Relaxed structures from a DFT study of these cases:
- bis(tert-butylimido)bis(dimethylamido)molybdenum adsorbed on a full inhibitor layer of 3-hexyne (bound by hexyne → C6H9* + ½ H2; 2.8 per nm²) on bare TiN(100)
- the reaction Mo(NtBu)2(NMe2)2 → Mo(NtBu)2(NMe2)* + NMe2* (Mo(NtBu)2(NMe2)2 = bis(tert-butylimido)bis(dimethylamido)molybdenum) at a full inhibitor layer of 3-hexyne (bound by hexyne → C6H9* + ½ H2; 2.8 per nm²) on bare TiN(100)
- bis(tert-butylimido)bis(dimethylamido)molybdenum adsorbed on a full inhibitor layer of 3-hexyne (bound by hexyne → C6H9* + ½ H2; 2.8 per nm²), less one molecule per cell, on bare TiN(100)
- the reaction Mo(NtBu)2(NMe2)2 → Mo(NtBu)2(NMe2)* + NMe2* (Mo(NtBu)2(NMe2)2 = bis(tert-butylimido)bis(dimethylamido)molybdenum) at a full inhibitor layer of 3-hexyne (bound by hexyne → C6H9* + ½ H2; 2.8 per nm²), less one molecule per cell, on bare TiN(100)

They can include metastable forms and reference structures, such as a clean host or a free molecule. Learned potentials proposed many of the starting structures, and made any amorphous part.

A slab (C42H75MoN84Ti80), relaxed in r2SCAN+rVV10 with the first 80 atoms held:
282
Lattice="13.3585 0 0 0 13.3585 0 0 0 30" pbc="T T F"
N 0 0 6
N 6.679 0 6
Ti 4.676 0.668 6
Ti 11.355 0.668 6
N 2.672 1.336 6
N 9.351 1.336 6
Ti 0.668 2.004 6
Ti 7.347 2.004 6
N 5.343 2.672 6
N 12.023 2.672 6
Ti 3.34 3.34 6
Ti 10.019 3.34 6
N 1.336 4.008 6
N 8.015 4.008 6
Ti 6.011 4.676 6
Ti 12.691 4.676 6
N 4.008 5.343 6
N 10.687 5.343 6
Ti 2.004 6.011 6
Ti 8.683 6.011 6
N 0 6.679 6
N 6.679 6.679 6
Ti 4.676 7.347 6
Ti 11.355 7.347 6
N 2.672 8.015 6
N 9.351 8.015 6
Ti 0.668 8.683 6
Ti 7.347 8.683 6
N 5.343 9.351 6
N 12.023 9.351 6
Ti 3.34 10.019 6
Ti 10.019 10.019 6
N 1.336 10.687 6
N 8.015 10.687 6
Ti 6.011 11.355 6
Ti 12.691 11.355 6
N 4.008 12.023 6
N 10.687 12.023 6
Ti 2.004 12.691 6
Ti 8.683 12.691 6
Ti 0 0 8.112
Ti 6.679 0 8.112
N 4.676 0.668 8.112
N 11.355 0.668 8.112
Ti 2.672 1.336 8.112
Ti 9.351 1.336 8.112
N 0.668 2.004 8.112
N 7.347 2.004 8.112
Ti 5.343 2.672 8.112
Ti 12.023 2.672 8.112
N 3.34 3.34 8.112
N 10.019 3.34 8.112
Ti 1.336 4.008 8.112
Ti 8.015 4.008 8.112
N 6.011 4.676 8.112
N 12.691 4.676 8.112
Ti 4.008 5.343 8.112
Ti 10.687 5.343 8.112
N 2.004 6.011 8.112
N 8.683 6.011 8.112
Ti 0 6.679 8.112
Ti 6.679 6.679 8.112
N 4.676 7.347 8.112
N 11.355 7.347 8.112
Ti 2.672 8.015 8.112
Ti 9.351 8.015 8.112
N 0.668 8.683 8.112
N 7.347 8.683 8.112
Ti 5.343 9.351 8.112
Ti 12.023 9.351 8.112
N 3.34 10.019 8.112
N 10.019 10.019 8.112
Ti 1.336 10.687 8.112
Ti 8.015 10.687 8.112
N 6.011 11.355 8.112
N 12.691 11.355 8.112
Ti 4.008 12.023 8.112
Ti 10.687 12.023 8.112
N 2.004 12.691 8.112
N 8.683 12.691 8.112
N 13.357 0.001 10.239
Ti 4.702 0.655 10.207
Ti 11.344 0.653 10.229
N 2.671 1.332 10.236
N 9.351 1.338 10.245
Ti 0.641 2.01 10.217
Ti 7.342 1.976 10.221
N 5.348 2.673 10.238
N 12.025 2.662 10.245
Ti 3.355 3.355 10.223
Ti 10.057 3.361 10.229
N 1.337 4.013 10.238
N 8.015 4.003 10.243
Ti 5.993 4.704 10.222
Ti 12.669 4.672 10.218
N 4.005 5.35 10.249
Ti 2.03 6.023 10.242
N 0.005 6.682 10.237
Ti 11.343 7.318 10.243
Ti 0.689 8.712 10.21
Ti 7.321 8.678 10.249
N 12.015 9.347 10.239
Ti 3.354 9.999 10.241
Ti 10.005 10.056 10.239
N 1.338 10.689 10.241
Ti 6.037 11.362 10.249
Ti 12.68 11.362 10.224
N 4.012 12.017 10.239
Ti 1.994 12.659 10.225
Ti 8.68 12.674 10.245
N 10.681 5.345 10.259
Ti 8.684 6.015 10.252
N 6.679 6.681 10.26
Ti 4.677 7.352 10.259
N 2.673 8.015 10.258
N 9.346 8.022 10.254
N 5.343 9.356 10.262
N 8.014 10.677 10.254
N 10.683 12.027 10.259
N 6.687 13.353 10.253
Ti 0.006 0 12.231
Ti 2.668 1.335 12.212
Ti 9.347 1.338 12.237
Ti 5.348 2.659 12.233
Ti 1.342 4.003 12.224
Ti 8.014 4.016 12.227
Ti 13.346 6.682 12.24
Ti 12.021 9.357 12.215
Ti 4.007 12.027 12.236
N 4.653 0.672 12.307
N 11.358 0.685 12.321
N 0.689 1.997 12.339
N 7.353 2.01 12.327
N 9.997 3.318 12.327
N 6.026 4.645 12.307
N 12.715 4.688 12.305
N 1.999 6 12.346
Ti 2.645 8.023 12.346
Ti 9.354 7.985 12.262
N 0.632 8.681 12.267
N 7.347 8.658 12.31
N 3.357 10.028 12.324
N 10.036 10.02 12.325
Ti 8.014 10.682 12.344
N 6.009 11.387 12.314
N 12.693 11.352 12.346
Ti 12.051 2.687 12.379
N 3.335 3.317 12.361
Ti 4.002 5.318 12.394
Ti 10.704 5.304 12.401
N 8.681 6 12.382
Ti 6.635 6.669 12.387
N 4.659 7.374 12.364
N 11.358 7.353 12.395
Ti 1.348 10.698 12.396
N 2.007 12.703 12.373
N 8.679 12.697 12.368
Ti 6.672 0.014 12.483
Ti 5.334 9.37 12.472
Ti 10.712 12.038 12.583
H 0.683 6.21 14.437
N 10.78 12.212 14.522
C 6.254 0.267 14.619
H 10.062 0.844 14.602
C 12.312 2.766 14.65
C 4.098 5.196 14.65
H 8.598 8.106 14.595
H 10.062 9.146 14.633
C 1.487 10.532 14.601
H 4.505 12.32 14.602
C 5.622 9.667 14.688
C 11.544 3.749 14.816
H 9.686 4.6 14.777
H 7.701 4.724 14.847
C 10.742 4.862 14.785
C 5.171 5.842 14.822
C 6.395 6.445 14.808
C 1.941 7.97 14.79
C 1.781 9.306 14.803
C 6.847 10.037 14.783
C 8.177 10.207 14.791
H 13.173 7.707 14.922
H 2.917 7.52 14.959
H 6.402 7.517 15.006
C 9.057 9.005 15.031
H 12.018 10.567 14.964
H 8.602 11.193 14.957
H 12.542 0.718 15.078
H 3.608 1.239 15.071
H 0.67 1.631 15.112
H 2.064 4.755 15.099
C 0.726 7.121 15.057
H 10.98 7.008 15.169
C 10.087 13.281 15.203
C 6.869 1.201 15.285
H 8.482 6.236 15.305
H 0.471 12.267 15.252
H 2.195 12.358 15.338
C 5.044 12.989 15.296
C 12.971 1.675 15.405
C 7.559 5.669 15.381
H 3.196 3.486 15.463
C 3.061 4.573 15.517
C 11.385 11.306 15.466
C 1.355 11.685 15.534
H 9.046 13.037 15.455
C 11.075 6.048 15.681
H 6.881 3.182 15.79
H 4.37 8.4 15.835
H 3.887 10.065 15.849
C 4.087 0.667 15.877
C 7.373 2.223 15.943
C 4.765 9.417 15.899
H 10.601 0.19 16.135
H 12.09 5.974 16.063
H 0.706 6.75 16.086
H 9.183 8.767 16.104
H 10.641 10.767 16.077
H 5.387 12.312 16.084
H 12.015 11.85 16.184
H 7.414 5.408 16.435
H 3.304 0.217 16.489
H 4.637 1.378 16.496
H 9.392 2.715 16.562
H 10.414 6.082 16.552
C 12.858 1.813 16.921
C 8.494 2.212 16.943
C 3.109 5.033 16.971
H 2.969 6.114 17.039
C 1.299 11.31 17.01
H 8.768 1.196 17.226
H 11.811 1.846 17.23
C 5.481 9.583 17.233
H 0.457 10.643 17.212
H 13.331 2.739 17.255
H 6.344 8.914 17.296
H 2.211 10.786 17.307
H 13.343 0.976 17.429
H 4.079 4.795 17.412
H 5.849 10.604 17.36
H 2.33 4.55 17.566
H 1.196 12.194 17.646
H 8.197 2.745 17.85
H 8.315 11.956 17.948
H 1.236 8.215 17.981
H 4.813 9.354 18.068
H 9.088 5.229 18.157
H 7.045 6.732 18.278
H 10.633 12.802 18.274
H 0.421 6.686 18.361
Mo 10.56 9 18.512
H 7.92 10.345 18.572
N 9.951 10.856 18.685
C 8.547 11.22 18.732
C 0.933 7.549 18.793
H 11.859 11.694 18.927
N 9.379 7.793 18.994
N 12.221 8.769 19.032
C 10.811 11.984 18.986
C 9.263 5.374 19.224
H 1.828 7.198 19.312
H 10.339 5.331 19.403
C 7.204 6.804 19.356
H 1.058 10.163 19.617
C 8.701 6.724 19.681
H 6.793 7.755 19.698
H 8.288 11.671 19.701
H 8.783 4.556 19.767
H 6.66 5.991 19.844
C -0.001 8.275 19.766
H 10.607 12.375 19.992
H 12.354 6.474 20.418
C 0.725 9.473 20.393
C 12.894 7.312 20.861
H 1.596 9.139 20.961
H 0.053 10.007 21.067
C 8.915 6.896 21.189
H 9.976 6.822 21.429
H 0.39 6.925 21.421
H 8.557 7.876 21.51
H 12.224 7.826 21.553
H 8.373 6.125 21.741

A slab (C42H75MoN84Ti80, net moment 1 μB), relaxed in r2SCAN+rVV10 with the first 80 atoms held:
282
Lattice="13.3585 0 0 0 13.3585 0 0 0 30" pbc="T T F"
N 0 0 6
N 6.679 0 6
Ti 4.676 0.668 6
Ti 11.355 0.668 6
N 2.672 1.336 6
N 9.351 1.336 6
Ti 0.668 2.004 6
Ti 7.347 2.004 6
N 5.343 2.672 6
N 12.023 2.672 6
Ti 3.34 3.34 6
Ti 10.019 3.34 6
N 1.336 4.008 6
N 8.015 4.008 6
Ti 6.011 4.676 6
Ti 12.691 4.676 6
N 4.008 5.343 6
N 10.687 5.343 6
Ti 2.004 6.011 6
Ti 8.683 6.011 6
N 0 6.679 6
N 6.679 6.679 6
Ti 4.676 7.347 6
Ti 11.355 7.347 6
N 2.672 8.015 6
N 9.351 8.015 6
Ti 0.668 8.683 6
Ti 7.347 8.683 6
N 5.343 9.351 6
N 12.023 9.351 6
Ti 3.34 10.019 6
Ti 10.019 10.019 6
N 1.336 10.687 6
N 8.015 10.687 6
Ti 6.011 11.355 6
Ti 12.691 11.355 6
N 4.008 12.023 6
N 10.687 12.023 6
Ti 2.004 12.691 6
Ti 8.683 12.691 6
Ti 0 0 8.112
Ti 6.679 0 8.112
N 4.676 0.668 8.112
N 11.355 0.668 8.112
Ti 2.672 1.336 8.112
Ti 9.351 1.336 8.112
N 0.668 2.004 8.112
N 7.347 2.004 8.112
Ti 5.343 2.672 8.112
Ti 12.023 2.672 8.112
N 3.34 3.34 8.112
N 10.019 3.34 8.112
Ti 1.336 4.008 8.112
Ti 8.015 4.008 8.112
N 6.011 4.676 8.112
N 12.691 4.676 8.112
Ti 4.008 5.343 8.112
Ti 10.687 5.343 8.112
N 2.004 6.011 8.112
N 8.683 6.011 8.112
Ti 0 6.679 8.112
Ti 6.679 6.679 8.112
N 4.676 7.347 8.112
N 11.355 7.347 8.112
Ti 2.672 8.015 8.112
Ti 9.351 8.015 8.112
N 0.668 8.683 8.112
N 7.347 8.683 8.112
Ti 5.343 9.351 8.112
Ti 12.023 9.351 8.112
N 3.34 10.019 8.112
N 10.019 10.019 8.112
Ti 1.336 10.687 8.112
Ti 8.015 10.687 8.112
N 6.011 11.355 8.112
N 12.691 11.355 8.112
Ti 4.008 12.023 8.112
Ti 10.687 12.023 8.112
N 2.004 12.691 8.112
N 8.683 12.691 8.112
N 13.357 0.001 10.239
Ti 4.702 0.655 10.207
Ti 11.344 0.654 10.228
N 2.671 1.332 10.236
N 9.351 1.338 10.244
Ti 0.642 2.01 10.216
Ti 7.342 1.976 10.221
N 5.348 2.673 10.238
N 12.025 2.662 10.245
Ti 3.355 3.355 10.223
Ti 10.057 3.36 10.229
N 1.337 4.013 10.238
N 8.015 4.003 10.243
Ti 5.993 4.704 10.222
Ti 12.669 4.672 10.217
N 4.005 5.35 10.249
Ti 2.03 6.023 10.242
N 0.005 6.682 10.237
Ti 11.343 7.318 10.243
Ti 0.689 8.712 10.211
Ti 7.321 8.678 10.249
N 12.015 9.347 10.239
Ti 3.354 9.999 10.242
Ti 10.005 10.056 10.24
N 1.338 10.689 10.241
Ti 6.037 11.361 10.249
Ti 12.68 11.361 10.224
N 4.012 12.017 10.238
Ti 1.994 12.658 10.226
Ti 8.68 12.674 10.245
N 10.681 5.345 10.259
Ti 8.684 6.014 10.252
N 6.679 6.681 10.26
Ti 4.677 7.352 10.259
N 2.673 8.015 10.258
N 9.346 8.022 10.253
N 5.342 9.355 10.263
N 8.014 10.676 10.254
N 10.683 12.027 10.26
N 6.687 13.353 10.253
Ti 0.006 0 12.23
Ti 2.668 1.335 12.211
Ti 9.347 1.339 12.237
Ti 5.348 2.659 12.233
Ti 1.342 4.003 12.224
Ti 8.014 4.015 12.227
Ti 13.346 6.681 12.239
Ti 12.021 9.357 12.216
Ti 4.006 12.027 12.236
N 4.653 0.672 12.307
N 11.359 0.686 12.317
N 0.689 1.997 12.34
N 7.353 2.01 12.328
N 9.997 3.319 12.329
N 6.026 4.646 12.307
N 12.715 4.688 12.304
N 1.998 6 12.348
Ti 2.645 8.022 12.345
Ti 9.354 7.985 12.258
N 0.632 8.68 12.269
N 7.348 8.658 12.311
N 3.357 10.028 12.326
N 10.035 10.019 12.331
Ti 8.014 10.682 12.343
N 6.008 11.387 12.314
N 12.693 11.353 12.347
Ti 12.052 2.687 12.377
N 3.335 3.317 12.361
Ti 4.002 5.318 12.393
Ti 10.704 5.303 12.396
N 8.681 6 12.382
Ti 6.634 6.669 12.386
N 4.659 7.374 12.365
N 11.358 7.353 12.395
Ti 1.347 10.697 12.396
N 2.007 12.702 12.373
N 8.678 12.698 12.366
Ti 6.671 0.014 12.48
Ti 5.332 9.37 12.47
Ti 10.713 12.04 12.577
H 0.695 6.204 14.46
N 10.772 12.238 14.514
C 6.244 0.271 14.618
H 10.1 0.886 14.586
C 12.312 2.769 14.649
C 4.106 5.189 14.647
H 8.61 8.122 14.581
C 1.483 10.527 14.603
H 4.499 12.317 14.598
H 10.069 9.157 14.691
C 5.626 9.67 14.691
C 11.546 3.754 14.82
H 9.687 4.606 14.781
C 10.744 4.866 14.791
C 5.175 5.84 14.823
C 6.396 6.449 14.812
C 1.95 7.968 14.799
C 1.788 9.303 14.808
C 6.849 10.046 14.785
C 8.178 10.216 14.796
H 7.705 4.73 14.855
H 13.185 7.702 14.932
H 2.928 7.518 14.958
H 6.399 7.522 15.007
H 11.982 10.58 14.982
H 8.605 11.203 14.95
H 12.533 0.719 15.072
H 3.587 1.226 15.073
H 0.663 1.628 15.115
H 2.073 4.753 15.109
H 11.003 7.013 15.146
C 0.738 7.119 15.074
C 9.052 9.011 15.054
C 10.074 13.315 15.176
C 6.846 1.214 15.282
H 8.487 6.247 15.293
H 0.457 12.254 15.261
H 2.18 12.359 15.341
C 5.036 12.987 15.294
C 12.963 1.674 15.404
H 3.201 3.47 15.438
C 7.565 5.679 15.382
H 9.017 13.093 15.377
C 3.074 4.557 15.514
C 11.357 11.334 15.473
C 1.346 11.678 15.538
C 11.08 6.059 15.673
H 6.849 3.196 15.787
H 4.358 8.42 15.843
C 4.074 0.659 15.877
C 7.342 2.239 15.941
C 4.772 9.429 15.907
H 3.904 10.093 15.865
H 10.552 0.204 16.133
H 12.089 5.978 16.07
H 0.718 6.757 16.107
H 9.123 8.755 16.122
H 10.6 10.817 16.08
H 5.382 12.309 16.08
H 11.994 11.874 16.189
H 7.428 5.425 16.44
H 3.297 0.204 16.494
H 4.621 1.375 16.492
H 10.407 6.112 16.534
H 9.358 2.733 16.572
C 12.844 1.806 16.921
C 8.46 2.226 16.946
C 3.14 4.991 16.975
C 1.299 11.302 17.014
H 3.009 6.071 17.063
H 8.735 1.208 17.224
H 11.796 1.839 17.226
C 5.498 9.576 17.239
H 0.462 10.63 17.221
H 13.318 2.73 17.26
H 6.339 8.879 17.298
H 2.215 10.781 17.306
H 13.327 0.966 17.427
H 4.113 4.737 17.401
H 5.899 10.585 17.363
H 2.364 4.502 17.57
H 1.196 12.184 17.652
H 8.535 11.826 17.785
H 8.156 2.751 17.856
H 9.239 5.165 18.145
H 1.415 8.178 18.052
H 4.827 9.368 18.076
H 7.243 6.723 18.305
H 10.781 12.737 18.251
H 0.606 6.65 18.448
H 8.12 10.226 18.423
Mo 10.775 8.941 18.613
C 8.713 11.12 18.61
N 10.126 10.79 18.69
C 1.13 7.51 18.869
N 9.597 7.708 19.042
H 11.992 11.691 19.023
C 10.934 11.952 19.004
C 9.43 5.288 19.212
N 12.432 8.733 19.155
H 10.507 5.223 19.378
C 7.403 6.76 19.384
H 2.037 7.156 19.365
H 8.362 11.592 19.537
H 8.942 4.468 19.745
C 8.897 6.637 19.704
H 1.278 10.124 19.689
H 6.84 5.946 19.848
H 7.012 7.71 19.753
C 0.223 8.238 19.867
H 10.654 12.374 19.979
H 12.594 6.435 20.538
C 0.967 9.434 20.475
C 13.139 7.275 20.971
H 1.854 9.099 21.016
C 9.12 6.767 21.215
H 0.316 9.969 21.168
H 10.18 6.669 21.45
H 0.646 6.89 21.515
H 8.778 7.743 21.564
H 8.567 5.991 21.749
H 12.482 7.786 21.676

A slab (C36H66MoN84Ti80), relaxed in r2SCAN+rVV10 with the first 80 atoms held:
267
Lattice="13.3585 0 0 0 13.3585 0 0 0 30" pbc="T T F"
N 0 0 6
N 6.679 0 6
Ti 4.676 0.668 6
Ti 11.355 0.668 6
N 2.672 1.336 6
N 9.351 1.336 6
Ti 0.668 2.004 6
Ti 7.347 2.004 6
N 5.343 2.672 6
N 12.023 2.672 6
Ti 3.34 3.34 6
Ti 10.019 3.34 6
N 1.336 4.008 6
N 8.015 4.008 6
Ti 6.011 4.676 6
Ti 12.691 4.676 6
N 4.008 5.343 6
N 10.687 5.343 6
Ti 2.004 6.011 6
Ti 8.683 6.011 6
N 0 6.679 6
N 6.679 6.679 6
Ti 4.676 7.347 6
Ti 11.355 7.347 6
N 2.672 8.015 6
N 9.351 8.015 6
Ti 0.668 8.683 6
Ti 7.347 8.683 6
N 5.343 9.351 6
N 12.023 9.351 6
Ti 3.34 10.019 6
Ti 10.019 10.019 6
N 1.336 10.687 6
N 8.015 10.687 6
Ti 6.011 11.355 6
Ti 12.691 11.355 6
N 4.008 12.023 6
N 10.687 12.023 6
Ti 2.004 12.691 6
Ti 8.683 12.691 6
Ti 0 0 8.112
Ti 6.679 0 8.112
N 4.676 0.668 8.112
N 11.355 0.668 8.112
Ti 2.672 1.336 8.112
Ti 9.351 1.336 8.112
N 0.668 2.004 8.112
N 7.347 2.004 8.112
Ti 5.343 2.672 8.112
Ti 12.023 2.672 8.112
N 3.34 3.34 8.112
N 10.019 3.34 8.112
Ti 1.336 4.008 8.112
Ti 8.015 4.008 8.112
N 6.011 4.676 8.112
N 12.691 4.676 8.112
Ti 4.008 5.343 8.112
Ti 10.687 5.343 8.112
N 2.004 6.011 8.112
N 8.683 6.011 8.112
Ti 0 6.679 8.112
Ti 6.679 6.679 8.112
N 4.676 7.347 8.112
N 11.355 7.347 8.112
Ti 2.672 8.015 8.112
Ti 9.351 8.015 8.112
N 0.668 8.683 8.112
N 7.347 8.683 8.112
Ti 5.343 9.351 8.112
Ti 12.023 9.351 8.112
N 3.34 10.019 8.112
N 10.019 10.019 8.112
Ti 1.336 10.687 8.112
Ti 8.015 10.687 8.112
N 6.011 11.355 8.112
N 12.691 11.355 8.112
Ti 4.008 12.023 8.112
Ti 10.687 12.023 8.112
N 2.004 12.691 8.112
N 8.683 12.691 8.112
N 6.68 0 10.245
N 13.35 0.005 10.235
Ti 4.702 0.657 10.22
Ti 11.336 0.692 10.244
N 2.674 1.338 10.237
Ti 0.646 2.012 10.222
Ti 7.368 1.985 10.229
N 5.352 2.673 10.239
Ti 10.046 3.341 10.246
Ti 3.348 3.354 10.218
N 1.334 4.011 10.238
N 8.018 4.007 10.249
Ti 5.993 4.702 10.223
Ti 12.665 4.668 10.215
N 4.005 5.347 10.242
Ti 2.029 6.007 10.231
N 0.006 6.679 10.236
Ti 4.694 7.342 10.238
Ti 11.346 7.329 10.229
N 2.675 8.016 10.245
Ti 0.664 8.697 10.217
Ti 7.317 8.677 10.242
N 12.012 9.349 10.238
N 5.342 9.354 10.248
Ti 3.365 10.012 10.23
Ti 9.996 10.02 10.243
N 1.343 10.687 10.232
Ti 6.037 11.357 10.238
Ti 12.688 11.357 10.219
N 4.014 12.021 10.242
N 10.679 12.027 10.246
Ti 2 12.687 10.215
Ti 8.661 12.692 10.236
N 9.353 1.335 10.259
N 12.025 2.67 10.25
N 10.681 5.342 10.257
Ti 8.686 6.015 10.251
N 6.685 6.677 10.26
N 9.341 8.014 10.25
N 8.014 10.678 10.26
Ti 0.004 0.001 12.224
Ti 2.672 1.337 12.217
Ti 5.345 2.67 12.227
Ti 1.338 4.012 12.227
Ti 8.023 4.018 12.236
Ti 0.002 6.692 12.223
Ti 2.672 8.018 12.236
Ti 9.35 8.005 12.25
Ti 12.027 9.355 12.23
Ti 1.336 10.693 12.23
Ti 4.008 12.028 12.232
Ti 10.686 12.021 12.243
N 0.69 1.998 12.346
N 7.345 2.032 12.315
N 6.02 4.647 12.31
N 12.72 4.699 12.284
N 4.661 7.369 12.335
N 7.349 8.657 12.325
N 6.003 11.383 12.321
N 8.688 12.666 12.319
Ti 6.675 0.016 12.402
N 4.662 0.673 12.356
N 11.367 0.662 12.368
Ti 9.342 1.326 12.361
Ti 12.041 2.676 12.383
N 3.335 3.325 12.36
N 10.004 3.332 12.366
Ti 3.992 5.33 12.377
Ti 10.714 5.318 12.385
N 1.991 6.019 12.371
N 8.686 6.004 12.385
Ti 6.635 6.66 12.391
N 11.36 7.356 12.363
N 0.666 8.687 12.375
Ti 5.331 9.366 12.4
N 3.323 10.029 12.37
N 10.026 10.013 12.375
Ti 7.995 10.673 12.368
N 12.688 11.356 12.365
N 2.004 12.697 12.377
C 6.744 0.244 14.641
C 12.348 2.876 14.647
C 3.973 5.321 14.646
C 5.388 9.566 14.644
H 8.775 8.337 14.743
H 0.109 12.063 14.723
H 9.982 12.217 14.711
C 7.943 0.619 14.849
C 9.269 0.9 14.845
C 11.702 3.943 14.825
C 11.073 5.159 14.797
C 5.107 5.842 14.825
C 6.378 6.347 14.799
C 6.576 9.971 14.84
C 7.889 10.317 14.843
H 1.658 11.203 14.846
H 11.264 0.074 14.883
H 4.489 1.812 14.899
H 7.553 4.513 14.905
H 12.857 6.4 14.88
H 13.056 0.906 15.021
H 9.588 1.924 15.047
H 2.39 3.963 14.992
H 11.341 7.298 15.04
H 6.454 7.416 15.005
H 12.394 9.728 14.962
H 10.029 5.132 15.103
H 0.674 9.068 15.129
H 9.938 9.644 15.064
H 8.107 11.359 15.075
H 4.869 12.687 15.109
H 8.445 6.007 15.242
H 3.77 8.316 15.207
C 10.259 13.162 15.199
H 1.994 5.636 15.294
C 11.844 6.366 15.305
C 8.925 9.292 15.27
C 2.788 4.89 15.43
C 7.492 5.502 15.384
C 0.853 11.682 15.441
C 13.093 1.898 15.482
H 0.799 2.173 15.45
H 3.491 10.023 15.453
C 5.574 0.042 15.555
C 4.253 9.239 15.557
C 13.204 9.526 15.692
C 4.855 1.364 15.83
H 1.292 12.528 15.971
H 5.532 2.081 16.298
H 8.859 9.053 16.337
H 10.297 12.943 16.272
H 11.971 6.343 16.394
H 12.826 8.801 16.412
N 0.265 10.738 16.353
H 3.996 1.216 16.489
H 7.363 5.317 16.456
H 5.897 12.956 16.503
C 12.614 1.817 16.927
C 3.059 4.675 16.917
H 11.545 1.606 16.961
C 4.654 9.086 17.02
H 3.818 3.905 17.06
H 5.336 8.241 17.14
H 12.784 2.766 17.44
H 2.15 4.366 17.439
H 3.424 5.597 17.375
H 5.166 9.985 17.371
H 13.138 1.027 17.47
H 3.454 12.367 17.606
H 3.78 8.92 17.655
H 9.581 11.14 17.909
H 2.193 1.216 17.99
H 0.264 6.972 18.047
H 10.731 9.803 18.046
H 1.893 7.654 18.149
Mo 13.312 11.042 18.279
C 10.394 10.726 18.523
N 11.484 11.675 18.641
H 10.276 0.041 18.677
C 1.065 7.252 18.735
C 3.491 12.238 18.69
N 1.08 12.293 18.771
H 3.511 11.169 18.904
N 0.165 9.466 19.024
C 2.239 1.029 19.065
H 4.412 12.692 19.064
H 1.407 6.352 19.251
C 2.264 12.88 19.349
C 11.065 12.911 19.266
H 11.904 0.239 19.353
H 1.367 1.491 19.528
H 3.139 1.505 19.461
H 9.977 10.468 19.507
C 0.569 8.294 19.746
H 11.913 7.493 19.811
H 2.549 9.052 20.187
H 10.656 12.725 20.27
C 12.715 7.744 20.508
C 1.692 8.643 20.726
C 2.284 12.632 20.859
H 12.986 6.845 21.066
H 2.298 11.56 21.061
H 12.34 8.492 21.209
H 2.016 7.755 21.275
H 1.396 13.061 21.326
H 3.169 13.087 21.309
H 1.345 9.388 21.443
